Relaxed structures from a DFT study of Sn on Si's site at the Si core of the basal 30° Shockley partial in SiC (P63mc)

They can include metastable forms and reference structures, such as a clean host or a free molecule. Learned potentials proposed many of the starting structures, and made any amorphous part.

The defect in the perfect supercell (C448Si447Sn, charge -2), relaxed in r2SCAN:
896
Lattice="18.6574 -20.1532 -1.5388 18.6574 20.1532 1.5388 0 0 12.3107" pbc="T T T"
Si 17.765 -17.62 0
C 17.765 -15.728 -0.003
Si 15.988 -15.111 -0.003
Si 21.324 -15.109 -0.003
C 15.991 -13.223 0
C 21.323 -13.222 0
Si 14.214 -12.594 0
Si 19.546 -12.592 0
Si 24.877 -12.594 0
C 14.217 -10.701 0.003
C 19.548 -10.698 0.003
C 24.878 -10.701 0.003
Si 10.664 -10.079 0.003
Si 15.994 -10.076 0.003
Si 21.324 -10.075 0.003
Si 26.654 -10.077 0.003
C 10.664 -8.191 0
C 15.993 -8.188 0.001
C 21.323 -8.188 0.001
C 26.652 -8.189 0.001
Si 7.113 -7.563 -0.001
Si 12.44 -7.559 0
Si 17.77 -7.557 0
Si 23.099 -7.558 0
Si 28.428 -7.559 0
C 7.117 -5.669 -0.005
C 12.44 -5.664 -0.003
C 17.768 -5.663 -0.003
C 23.097 -5.663 -0.003
C 28.425 -5.665 -0.003
Si 5.343 -5.047 -0.005
Si 10.665 -5.041 -0.003
Si 15.992 -5.039 -0.003
Si 21.321 -5.039 -0.003
Si 26.649 -5.04 -0.003
Si 31.978 -5.042 -0.003
C 5.37 -3.156 -0.015
C 10.668 -3.152 -0.001
C 15.994 -3.151 0
C 21.322 -3.151 0
C 26.65 -3.152 0
C 31.977 -3.152 -0.001
Si 3.605 -2.527 -0.012
Si 8.893 -2.521 -0.001
Si 14.218 -2.52 0.001
Si 19.546 -2.52 0.001
Si 24.874 -2.52 0.001
Si 30.202 -2.521 0.001
C 3.559 -0.626 0.006
C 8.89 -0.626 0.003
C 14.219 -0.626 0.003
C 19.548 -0.626 0.003
C 24.877 -0.626 0.003
C 30.206 -0.626 0.003
C 35.54 -0.626 0
Si 5.338 0.001 0.003
Si 10.666 -0.002 0.003
Si 15.995 -0.002 0.003
Si 21.324 -0.001 0.003
Si 26.653 -0.001 0.003
Si 31.983 -0.001 0.002
C 18.56 16.932 1.377
Si 20.436 -17.619 1.541
C 15.101 -15.738 1.536
C 20.433 -15.728 1.536
Si 18.654 -15.108 1.538
C 13.326 -13.227 1.539
C 18.657 -13.221 1.539
C 23.989 -13.223 1.54
Si 16.88 -12.592 1.539
Si 22.212 -12.593 1.54
C 11.552 -10.703 1.542
C 16.882 -10.699 1.542
C 22.213 -10.699 1.542
Si 13.329 -10.077 1.542
Si 18.659 -10.075 1.542
Si 23.989 -10.076 1.542
C 8 -8.193 1.539
C 13.329 -8.189 1.54
C 18.658 -8.187 1.54
C 23.988 -8.188 1.539
C 29.317 -8.19 1.539
Si 9.777 -7.561 1.539
Si 15.105 -7.558 1.539
Si 20.434 -7.557 1.539
Si 25.764 -7.559 1.539
C 9.778 -5.666 1.536
C 15.104 -5.663 1.536
C 20.432 -5.663 1.536
C 25.761 -5.664 1.536
C 31.09 -5.666 1.536
Si 8.003 -5.043 1.536
Si 13.328 -5.04 1.536
Si 18.656 -5.039 1.536
Si 23.985 -5.039 1.536
Si 29.314 -5.041 1.536
C 8.009 -3.154 1.539
C 13.33 -3.152 1.539
C 18.658 -3.151 1.539
C 23.986 -3.151 1.539
C 29.314 -3.152 1.539
Si 6.237 -2.522 1.539
Si 11.555 -2.521 1.539
Si 16.882 -2.52 1.539
Si 22.21 -2.52 1.539
Si 27.538 -2.52 1.539
Si 32.867 -2.521 1.539
C 6.226 -0.626 1.542
C 11.554 -0.626 1.542
C 16.883 -0.626 1.542
C 22.212 -0.626 1.542
C 27.541 -0.626 1.542
C 32.872 -0.626 1.542
C 0.891 -0.423 1.542
Si 2.688 0.049 1.541
Si 8.002 -0.001 1.542
Si 13.33 -0.002 1.542
Si 18.659 -0.001 1.542
Si 23.988 -0.001 1.542
Si 29.318 -0.001 1.542
Si 34.65 -0.002 1.542
C 2.683 1.924 1.539
C 7.999 1.888 1.539
C 13.328 1.886 1.539
C 18.658 1.886 1.54
C 23.988 1.887 1.539
C 29.318 1.887 1.54
C 34.65 1.889 1.54
Si 4.454 2.536 1.539
Si 9.775 2.518 1.539
Si 15.104 2.517 1.539
Si 20.434 2.517 1.539
Si 25.764 2.517 1.539
Si 31.095 2.518 1.539
C 4.447 4.426 1.535
C 9.772 4.412 1.536
C 15.101 4.411 1.536
C 20.432 4.411 1.536
C 25.763 4.412 1.535
C 31.093 4.413 1.536
Si 7.995 5.037 1.536
Si 13.325 5.035 1.536
Si 18.656 5.035 1.536
Si 23.986 5.035 1.536
Si 29.317 5.036 1.536
C 7.995 6.926 1.539
C 13.325 6.923 1.539
C 18.657 6.923 1.539
C 23.988 6.923 1.538
C 29.319 6.925 1.539
Si 11.549 7.555 1.539
Si 16.88 7.553 1.539
Si 22.212 7.554 1.539
Si 27.543 7.555 1.539
C 11.55 9.45 1.542
C 16.881 9.447 1.542
C 22.214 9.448 1.542
C 27.545 9.449 1.542
Si 13.326 10.073 1.542
Si 18.659 10.071 1.541
Si 23.992 10.069 1.54
C 13.324 11.961 1.539
C 18.656 11.96 1.538
C 23.994 11.955 1.536
Si 15.101 12.59 1.538
Si 20.435 12.59 1.538
C 15.098 14.486 1.535
C 20.432 14.488 1.536
Si 18.636 15.078 1.506
Si 16.843 17.626 1.506
Si 18.648 -20.104 1.558
C 18.649 -18.229 1.553
Si 17.762 -17.617 3.086
C 17.763 -15.727 3.079
Si 15.987 -15.11 3.076
Si 21.322 -15.111 3.076
C 15.99 -13.223 3.078
C 21.323 -13.223 3.078
Si 14.214 -12.594 3.078
Si 19.546 -12.592 3.079
Si 24.877 -12.594 3.079
C 14.217 -10.7 3.081
C 19.548 -10.699 3.081
C 24.878 -10.701 3.081
Si 10.664 -10.079 3.081
Si 15.994 -10.076 3.081
Si 21.324 -10.075 3.081
Si 26.654 -10.077 3.081
C 10.664 -8.191 3.079
C 15.993 -8.188 3.078
C 21.323 -8.188 3.078
C 26.652 -8.189 3.078
Si 7.113 -7.563 3.079
Si 12.441 -7.559 3.078
Si 17.77 -7.557 3.078
Si 23.099 -7.558 3.078
Si 28.428 -7.559 3.078
C 7.117 -5.669 3.077
C 12.44 -5.664 3.075
C 17.768 -5.663 3.075
C 23.097 -5.663 3.074
C 28.425 -5.665 3.074
Si 5.344 -5.047 3.077
Si 10.665 -5.041 3.076
Si 15.992 -5.039 3.075
Si 21.321 -5.039 3.075
Si 26.649 -5.04 3.075
Si 31.978 -5.042 3.075
C 5.37 -3.156 3.092
C 10.668 -3.152 3.078
C 15.994 -3.151 3.078
C 21.322 -3.151 3.078
C 26.65 -3.152 3.077
C 31.977 -3.152 3.078
Si 3.605 -2.527 3.091
Si 8.894 -2.521 3.08
Si 14.218 -2.52 3.078
Si 19.546 -2.52 3.078
Si 24.874 -2.52 3.078
Si 30.202 -2.521 3.078
C 3.559 -0.626 3.077
C 8.89 -0.626 3.081
C 14.219 -0.626 3.081
C 19.548 -0.626 3.081
C 24.877 -0.626 3.081
C 30.206 -0.626 3.081
C 35.54 -0.626 3.083
Si 5.338 0.001 3.08
Si 10.666 -0.002 3.081
Si 15.995 -0.002 3.08
Si 21.324 -0.001 3.08
Si 26.653 -0.001 3.08
Si 31.983 -0.001 3.081
C 5.335 1.891 3.078
C 10.663 1.887 3.078
C 15.993 1.886 3.078
C 21.323 1.887 3.078
C 26.653 1.887 3.078
C 31.983 1.888 3.078
Si 7.111 2.519 3.079
Si 12.439 2.517 3.078
Si 17.769 2.517 3.078
Si 23.099 2.517 3.078
Si 28.429 2.517 3.078
Si 33.76 2.52 3.078
C 7.107 4.414 3.075
C 12.436 4.411 3.075
C 17.767 4.411 3.074
C 23.098 4.412 3.074
C 28.428 4.412 3.074
Si 5.332 5.043 3.076
Si 10.66 5.036 3.075
Si 15.99 5.035 3.075
Si 21.321 5.035 3.075
Si 26.652 5.035 3.075
Si 31.982 5.038 3.075
C 10.66 6.925 3.078
C 15.991 6.923 3.078
C 21.323 6.923 3.078
C 26.654 6.924 3.077
Si 8.884 7.557 3.078
Si 14.214 7.554 3.078
Si 19.546 7.554 3.078
Si 24.878 7.554 3.078
Si 30.207 7.557 3.078
C 14.216 9.449 3.081
C 19.548 9.448 3.081
C 24.88 9.447 3.081
C 8.885 9.451 3.081
Si 10.662 10.074 3.08
Si 15.992 10.072 3.08
Si 21.326 10.072 3.08
Si 26.657 10.072 3.08
C 15.99 11.96 3.078
C 21.327 11.96 3.078
Si 12.436 12.593 3.078
Si 17.767 12.589 3.078
Si 23.113 12.578 3.078
C 17.765 14.486 3.075
C 23.126 14.46 3.075
Si 15.987 15.111 3.075
Si 21.359 15.078 3.075
C 21.515 16.933 3.077
C 15.99 17.002 3.078
Sn 19.547 17.637 3.078
C 18.655 -18.262 4.618
Si 20.433 -17.633 4.616
C 15.1 -15.738 4.614
C 20.431 -15.737 4.613
Si 18.655 -15.11 4.616
C 13.326 -13.227 4.617
C 18.658 -13.222 4.617
C 23.988 -13.226 4.616
Si 16.88 -12.593 4.617
Si 22.212 -12.594 4.617
C 11.553 -10.702 4.62
C 16.883 -10.7 4.62
C 22.213 -10.7 4.62
Si 13.329 -10.077 4.62
Si 18.659 -10.075 4.619
Si 23.989 -10.076 4.62
C 8 -8.192 4.618
C 13.329 -8.189 4.617
C 18.658 -8.187 4.617
C 23.987 -8.188 4.617
C 29.316 -8.191 4.617
Si 9.777 -7.56 4.617
Si 15.105 -7.558 4.617
Si 20.434 -7.557 4.617
Si 25.764 -7.559 4.616
C 9.777 -5.666 4.615
C 15.104 -5.663 4.614
C 20.433 -5.663 4.613
C 25.761 -5.664 4.613
C 31.089 -5.666 4.613
Si 8.002 -5.042 4.616
Si 13.328 -5.04 4.614
Si 18.656 -5.039 4.614
Si 23.985 -5.039 4.614
Si 29.313 -5.041 4.614
C 8.012 -3.153 4.622
C 13.331 -3.152 4.617
C 18.658 -3.151 4.616
C 23.986 -3.151 4.616
C 29.313 -3.152 4.616
Si 6.24 -2.521 4.625
Si 11.555 -2.52 4.618
Si 16.882 -2.52 4.617
Si 22.21 -2.52 4.617
Si 27.537 -2.52 4.617
Si 32.852 -2.522 4.626
C 0.887 -0.626 4.618
C 6.226 -0.625 4.621
C 11.554 -0.626 4.62
C 16.883 -0.626 4.62
C 22.212 -0.626 4.62
C 27.541 -0.626 4.62
C 32.869 -0.626 4.621
Si 2.667 -0.002 4.618
Si 8.002 -0.001 4.62
Si 13.33 -0.002 4.619
Si 18.659 -0.001 4.619
Si 23.988 -0.001 4.619
Si 29.317 -0.001 4.619
Si 34.647 0.001 4.622
C 2.665 1.889 4.616
C 7.999 1.888 4.618
C 13.328 1.886 4.617
C 18.658 1.886 4.617
C 23.988 1.887 4.617
C 29.318 1.887 4.617
C 34.647 1.891 4.619
Si 4.443 2.52 4.616
Si 9.775 2.518 4.617
Si 15.104 2.517 4.617
Si 20.434 2.517 4.616
Si 25.764 2.517 4.616
Si 31.094 2.518 4.616
C 4.44 4.415 4.613
C 9.772 4.412 4.614
C 15.102 4.411 4.613
C 20.432 4.411 4.613
C 25.763 4.412 4.613
C 31.093 4.413 4.613
Si 7.995 5.037 4.614
Si 13.325 5.035 4.614
Si 18.656 5.035 4.614
Si 23.986 5.035 4.614
Si 29.317 5.036 4.614
C 7.996 6.926 4.617
C 13.325 6.923 4.616
C 18.657 6.923 4.616
C 23.988 6.924 4.617
C 29.319 6.925 4.617
Si 11.549 7.555 4.617
Si 16.88 7.553 4.617
Si 22.212 7.554 4.617
Si 27.542 7.555 4.617
C 11.55 9.449 4.62
C 16.881 9.447 4.62
C 22.214 9.448 4.62
C 27.545 9.449 4.62
Si 13.326 10.073 4.619
Si 18.659 10.071 4.619
Si 23.992 10.069 4.621
C 13.324 11.961 4.617
C 18.656 11.96 4.619
C 23.994 11.955 4.621
Si 15.101 12.59 4.617
Si 20.435 12.59 4.617
C 15.098 14.486 4.614
C 20.432 14.488 4.613
Si 18.636 15.077 4.644
Si 16.843 17.626 4.65
C 18.56 16.932 4.777
Si 17.767 -17.632 6.155
C 17.766 -15.737 6.152
Si 15.989 -15.114 6.153
Si 21.321 -15.114 6.152
C 15.992 -13.225 6.155
C 21.323 -13.225 6.155
Si 14.215 -12.595 6.156
Si 19.547 -12.592 6.156
Si 24.876 -12.596 6.156
C 14.218 -10.701 6.159
C 19.548 -10.698 6.159
C 24.878 -10.702 6.158
Si 10.664 -10.079 6.159
Si 15.994 -10.076 6.158
Si 21.325 -10.075 6.158
Si 26.654 -10.078 6.158
C 10.664 -8.19 6.157
C 15.993 -8.188 6.156
C 21.323 -8.187 6.156
C 26.651 -8.19 6.156
Si 7.11 -7.56 6.155
Si 12.441 -7.559 6.156
Si 17.77 -7.557 6.155
Si 23.099 -7.557 6.155
Si 28.427 -7.56 6.155
C 7.109 -5.665 6.152
C 12.44 -5.664 6.153
C 17.768 -5.663 6.152
C 23.097 -5.663 6.152
C 28.424 -5.665 6.152
Si 5.332 -5.041 6.153
Si 10.665 -5.04 6.154
Si 15.992 -5.039 6.153
Si 21.321 -5.039 6.153
Si 26.648 -5.04 6.152
Si 31.973 -5.043 6.155
C 5.336 -3.152 6.156
C 10.669 -3.152 6.157
C 15.994 -3.151 6.155
C 21.322 -3.151 6.155
C 26.648 -3.152 6.155
C 31.966 -3.154 6.16
Si 3.557 -2.52 6.156
Si 8.894 -2.52 6.159
Si 14.219 -2.52 6.156
Si 19.546 -2.52 6.156
Si 24.873 -2.52 6.155
Si 30.196 -2.521 6.158
C 3.557 -0.625 6.158
C 8.89 -0.626 6.159
C 14.219 -0.626 6.159
C 19.548 -0.626 6.159
C 24.876 -0.626 6.158
C 30.204 -0.626 6.159
C 35.536 -0.627 6.16
Si -0.002 0.002 6.159
Si 5.334 -0.001 6.158
Si 10.666 -0.001 6.159
Si 15.995 -0.002 6.158
Si 21.324 -0.001 6.158
Si 26.653 -0.001 6.158
Si 31.981 -0.001 6.159
C 5.332 1.888 6.156
C 10.663 1.887 6.156
C 15.993 1.886 6.156
C 21.323 1.886 6.156
C 26.653 1.887 6.156
C 31.981 1.888 6.157
Si 7.109 2.518 6.155
Si 12.44 2.517 6.155
Si 17.769 2.517 6.155
Si 23.099 2.517 6.155
Si 28.429 2.518 6.155
Si 33.757 2.52 6.156
C 7.106 4.413 6.152
C 12.437 4.412 6.152
C 17.767 4.411 6.152
C 23.098 4.411 6.152
C 28.428 4.412 6.152
Si 5.329 5.038 6.152
Si 10.66 5.036 6.153
Si 15.99 5.035 6.152
Si 21.321 5.035 6.153
Si 26.652 5.035 6.152
Si 31.981 5.038 6.153
C 10.661 6.924 6.155
C 15.991 6.923 6.155
C 21.323 6.923 6.155
C 26.654 6.924 6.155
Si 8.884 7.557 6.156
Si 14.214 7.553 6.156
Si 19.546 7.553 6.155
Si 24.878 7.554 6.156
Si 30.207 7.557 6.156
C 14.214 9.446 6.159
C 19.548 9.447 6.158
C 24.881 9.447 6.16
C 8.885 9.451 6.159
Si 10.661 10.074 6.158
Si 15.99 10.068 6.159
Si 21.325 10.072 6.158
Si 26.657 10.073 6.159
C 15.985 11.953 6.157
C 21.324 11.961 6.156
Si 12.435 12.592 6.155
Si 17.762 12.576 6.165
Si 23.102 12.591 6.155
C 17.751 14.459 6.172
C 23.101 14.487 6.151
Si 15.979 15.105 6.16
Si 21.322 15.112 6.152
C 15.957 16.996 6.176
C 21.323 17.003 6.152
Si 19.533 17.626 6.197
C 18.655 -18.262 7.694
Si 20.433 -17.633 7.694
C 15.1 -15.738 7.69
C 20.431 -15.737 7.691
Si 18.655 -15.11 7.689
C 13.326 -13.227 7.694
C 18.658 -13.222 7.693
C 23.988 -13.227 7.694
Si 16.88 -12.593 7.694
Si 22.212 -12.594 7.694
C 11.553 -10.703 7.697
C 16.883 -10.7 7.697
C 22.213 -10.7 7.697
Si 13.329 -10.077 7.697
Si 18.659 -10.075 7.697
Si 23.989 -10.076 7.697
C 7.999 -8.191 7.695
C 13.329 -8.189 7.695
C 18.658 -8.187 7.695
C 23.987 -8.188 7.695
C 29.315 -8.191 7.695
Si 9.775 -7.56 7.694
Si 15.105 -7.558 7.694
Si 20.434 -7.557 7.694
Si 25.763 -7.559 7.694
C 9.775 -5.665 7.691
C 15.104 -5.664 7.691
C 20.433 -5.663 7.691
C 25.761 -5.664 7.691
C 31.085 -5.668 7.691
Si 7.998 -5.041 7.691
Si 13.329 -5.04 7.692
Si 18.657 -5.039 7.691
Si 23.985 -5.039 7.691
Si 29.31 -5.041 7.691
C 8.001 -3.152 7.694
C 13.332 -3.151 7.694
C 18.658 -3.151 7.694
C 23.986 -3.151 7.694
C 29.307 -3.152 7.694
Si 6.224 -2.52 7.694
Si 11.557 -2.52 7.695
Si 16.882 -2.52 7.695
Si 22.21 -2.52 7.695
Si 27.534 -2.52 7.695
Si 32.861 -2.522 7.695
C 0.889 -0.625 7.697
C 6.223 -0.626 7.697
C 11.555 -0.626 7.697
C 16.883 -0.626 7.697
C 22.212 -0.626 7.697
C 27.54 -0.626 7.697
C 32.87 -0.627 7.697
Si 2.667 -0.001 7.697
Si 8 -0.001 7.697
Si 13.331 -0.002 7.697
Si 18.66 -0.001 7.697
Si 23.988 -0.001 7.697
Si 29.316 -0.001 7.697
Si 34.647 -0.001 7.697
C 2.665 1.888 7.695
C 7.997 1.887 7.695
C 13.329 1.886 7.695
C 18.658 1.886 7.695
C 23.988 1.886 7.695
C 29.317 1.887 7.695
C 34.647 1.889 7.695
Si 4.442 2.518 7.694
Si 9.774 2.517 7.694
Si 15.105 2.517 7.694
Si 20.434 2.517 7.694
Si 25.764 2.517 7.694
Si 31.093 2.519 7.694
C 4.44 4.414 7.691
C 9.771 4.412 7.691
C 15.102 4.411 7.691
C 20.433 4.411 7.691
C 25.763 4.412 7.691
C 31.092 4.413 7.691
Si 7.995 5.037 7.691
Si 13.325 5.035 7.691
Si 18.656 5.034 7.691
Si 23.986 5.035 7.691
Si 29.316 5.037 7.691
C 7.995 6.925 7.694
C 13.325 6.923 7.694
C 18.657 6.922 7.694
C 23.988 6.923 7.694
C 29.319 6.925 7.694
Si 11.549 7.555 7.695
Si 16.88 7.552 7.695
Si 22.212 7.554 7.695
Si 27.542 7.555 7.695
C 11.549 9.449 7.698
C 16.881 9.446 7.697
C 22.214 9.448 7.697
C 27.545 9.449 7.698
Si 13.326 10.072 7.697
Si 18.66 10.067 7.699
Si 23.991 10.073 7.697
C 13.322 11.96 7.695
C 18.658 11.953 7.698
C 23.99 11.962 7.695
Si 15.098 12.588 7.695
Si 20.433 12.59 7.694
C 15.091 14.482 7.694
C 20.43 14.486 7.691
Si 18.65 15.105 7.698
C 18.649 16.996 7.719
Si 16.87 17.63 7.702
Si 17.762 -17.617 9.224
C 17.763 -15.727 9.225
Si 15.987 -15.11 9.229
Si 21.322 -15.111 9.229
C 15.99 -13.223 9.233
C 21.323 -13.223 9.232
Si 14.214 -12.594 9.233
Si 19.546 -12.592 9.233
Si 24.877 -12.594 9.232
C 14.217 -10.701 9.236
C 19.548 -10.699 9.236
C 24.878 -10.701 9.236
Si 10.664 -10.079 9.236
Si 15.994 -10.076 9.236
Si 21.324 -10.075 9.236
Si 26.654 -10.078 9.236
C 10.664 -8.19 9.233
C 15.993 -8.188 9.234
C 21.323 -8.188 9.233
C 26.652 -8.19 9.234
Si 7.11 -7.56 9.233
Si 12.441 -7.559 9.233
Si 17.77 -7.557 9.233
Si 23.099 -7.558 9.233
Si 28.427 -7.56 9.233
C 7.109 -5.665 9.23
C 12.44 -5.664 9.229
C 17.768 -5.663 9.23
C 23.097 -5.663 9.23
C 28.424 -5.665 9.23
Si 5.332 -5.041 9.23
Si 10.665 -5.04 9.229
Si 15.992 -5.039 9.23
Si 21.321 -5.039 9.23
Si 26.648 -5.04 9.231
Si 31.973 -5.043 9.228
C 5.336 -3.152 9.232
C 10.669 -3.152 9.231
C 15.994 -3.151 9.233
C 21.322 -3.151 9.233
C 26.648 -3.152 9.234
C 31.966 -3.154 9.228
Si 3.557 -2.52 9.233
Si 8.894 -2.52 9.23
Si 14.219 -2.52 9.234
Si 19.546 -2.52 9.233
Si 24.873 -2.52 9.234
Si 30.196 -2.521 9.231
C 3.557 -0.625 9.236
C 8.89 -0.626 9.235
C 14.219 -0.626 9.236
C 19.548 -0.626 9.236
C 24.876 -0.626 9.236
C 30.204 -0.626 9.236
C 35.536 -0.627 9.235
Si -0.002 0.001 9.234
Si 5.334 -0.001 9.236
Si 10.666 -0.001 9.235
Si 15.995 -0.002 9.236
Si 21.324 -0.001 9.236
Si 26.653 -0.001 9.236
Si 31.981 -0.001 9.235
C 5.332 1.888 9.234
C 10.663 1.887 9.233
C 15.993 1.886 9.234
C 21.323 1.886 9.234
C 26.652 1.887 9.234
C 31.981 1.888 9.233
Si 7.109 2.518 9.233
Si 12.44 2.517 9.233
Si 17.769 2.517 9.233
Si 23.099 2.517 9.233
Si 28.429 2.518 9.233
Si 33.757 2.52 9.232
C 7.106 4.413 9.23
C 12.436 4.411 9.23
C 17.767 4.411 9.23
C 23.098 4.411 9.23
C 28.428 4.412 9.23
Si 5.329 5.038 9.23
Si 10.66 5.036 9.23
Si 15.99 5.034 9.23
Si 21.322 5.034 9.23
Si 26.651 5.036 9.23
Si 31.981 5.038 9.23
C 10.66 6.924 9.233
C 15.991 6.922 9.233
C 21.323 6.922 9.233
C 26.653 6.924 9.233
Si 8.884 7.556 9.233
Si 14.214 7.553 9.233
Si 19.547 7.552 9.233
Si 24.877 7.555 9.233
Si 30.207 7.557 9.233
C 14.215 9.447 9.236
C 19.549 9.444 9.236
C 24.88 9.449 9.236
C 8.885 9.45 9.236
Si 10.661 10.074 9.236
Si 15.992 10.069 9.236
Si 21.325 10.072 9.236
Si 26.656 10.074 9.236
C 15.989 11.957 9.234
C 21.324 11.961 9.233
Si 12.433 12.591 9.233
Si 17.766 12.585 9.233
Si 23.101 12.592 9.233
C 17.76 14.479 9.23
C 23.099 14.488 9.23
Si 15.982 15.107 9.23
Si 21.321 15.112 9.23
C 15.979 16.997 9.233
C 21.323 17.002 9.233
Si 19.542 17.631 9.233
C 18.649 16.996 10.746
Si 18.648 -20.105 10.758
C 18.649 -18.229 10.758
Si 20.436 -17.62 10.769
C 15.101 -15.738 10.768
C 20.433 -15.729 10.767
Si 18.654 -15.108 10.767
C 13.326 -13.227 10.772
C 18.657 -13.221 10.771
C 23.989 -13.223 10.77
Si 16.88 -12.592 10.772
Si 22.212 -12.592 10.772
C 11.553 -10.702 10.775
C 16.882 -10.699 10.775
C 22.213 -10.699 10.775
Si 13.329 -10.077 10.775
Si 18.659 -10.075 10.774
Si 23.989 -10.076 10.774
C 8 -8.192 10.771
C 13.329 -8.189 10.772
C 18.658 -8.187 10.772
C 23.987 -8.188 10.772
C 29.316 -8.191 10.772
Si 9.777 -7.56 10.771
Si 15.105 -7.558 10.772
Si 20.434 -7.557 10.772
Si 25.764 -7.558 10.772
C 9.777 -5.666 10.767
C 15.104 -5.663 10.769
C 20.433 -5.663 10.769
C 25.761 -5.664 10.769
C 31.089 -5.666 10.769
Si 8.002 -5.042 10.767
Si 13.328 -5.04 10.769
Si 18.657 -5.039 10.769
Si 23.985 -5.039 10.769
Si 29.313 -5.041 10.769
C 8.012 -3.153 10.766
C 13.331 -3.152 10.772
C 18.658 -3.151 10.772
C 23.986 -3.151 10.772
C 29.313 -3.152 10.772
Si 6.24 -2.521 10.764
Si 11.555 -2.52 10.772
Si 16.882 -2.52 10.772
Si 22.21 -2.52 10.772
Si 27.537 -2.52 10.773
Si 32.852 -2.522 10.762
C 0.887 -0.626 10.777
C 6.226 -0.625 10.774
C 11.554 -0.626 10.775
C 16.883 -0.626 10.775
C 22.212 -0.626 10.775
C 27.541 -0.626 10.775
C 32.869 -0.626 10.773
Si 2.667 -0.002 10.776
Si 8.002 -0.001 10.774
Si 13.33 -0.002 10.775
Si 18.659 -0.001 10.775
Si 23.988 -0.001 10.775
Si 29.317 -0.001 10.775
Si 34.647 0.001 10.772
C 2.665 1.889 10.774
C 7.999 1.888 10.772
C 13.328 1.886 10.772
C 18.658 1.886 10.773
C 23.988 1.886 10.773
C 29.317 1.887 10.773
C 34.647 1.891 10.77
Si 4.443 2.52 10.772
Si 9.775 2.518 10.771
Si 15.104 2.517 10.772
Si 20.434 2.517 10.772
Si 25.764 2.517 10.772
Si 31.094 2.518 10.772
C 4.441 4.415 10.769
C 9.772 4.412 10.768
C 15.102 4.411 10.769
C 20.433 4.411 10.768
C 25.763 4.412 10.769
C 31.093 4.413 10.769
Si 7.995 5.037 10.769
Si 13.325 5.035 10.769
Si 18.656 5.034 10.769
Si 23.986 5.035 10.769
Si 29.317 5.036 10.769
C 7.996 6.926 10.771
C 13.325 6.923 10.772
C 18.657 6.922 10.772
C 23.988 6.923 10.771
C 29.319 6.925 10.772
Si 11.549 7.555 10.772
Si 16.88 7.552 10.772
Si 22.212 7.554 10.772
Si 27.543 7.555 10.772
C 11.549 9.449 10.775
C 16.881 9.446 10.775
C 22.214 9.448 10.775
C 27.545 9.449 10.774
Si 13.326 10.072 10.774
Si 18.66 10.067 10.773
Si 23.991 10.073 10.774
C 13.322 11.96 10.772
C 18.658 11.953 10.769
C 23.99 11.962 10.772
Si 15.098 12.588 10.77
Si 20.433 12.59 10.771
C 15.091 14.482 10.765
C 20.43 14.487 10.768
Si 18.649 15.105 10.763
Si 16.87 17.63 10.765
C 5.335 1.89 12.311
C 10.663 1.887 12.311
C 15.993 1.886 12.311
C 21.323 1.886 12.311
C 26.653 1.887 12.311
C 31.983 1.888 12.311
Si 7.111 2.519 12.31
Si 12.44 2.517 12.311
Si 17.769 2.517 12.311
Si 23.099 2.517 12.311
Si 28.429 2.517 12.311
Si 33.76 2.52 12.31
C 7.107 4.414 12.307
C 12.436 4.412 12.307
C 17.767 4.411 12.308
C 23.098 4.411 12.307
C 28.428 4.412 12.307
Si 5.332 5.043 12.306
Si 10.66 5.036 12.308
Si 15.99 5.035 12.308
Si 21.321 5.035 12.308
Si 26.652 5.035 12.308
Si 31.982 5.038 12.308
C 10.66 6.924 12.311
C 15.991 6.923 12.311
C 21.323 6.923 12.31
C 26.654 6.924 12.31
Si 8.884 7.557 12.311
Si 14.214 7.553 12.311
Si 19.546 7.553 12.311
Si 24.878 7.554 12.31
Si 30.207 7.557 12.311
C 14.214 9.446 12.314
C 19.548 9.447 12.314
C 24.881 9.447 12.312
C 8.885 9.451 12.314
Si 10.661 10.074 12.313
Si 15.99 10.068 12.313
Si 21.325 10.072 12.313
Si 26.657 10.073 12.313
C 15.985 11.953 12.31
C 21.324 11.961 12.311
Si 12.435 12.592 12.311
Si 17.762 12.576 12.302
Si 23.102 12.591 12.311
C 17.751 14.459 12.288
C 23.101 14.487 12.308
Si 15.979 15.105 12.3
Si 21.322 15.112 12.308
C 15.957 16.996 12.29
C 21.323 17.003 12.313
Si 19.532 17.626 12.269
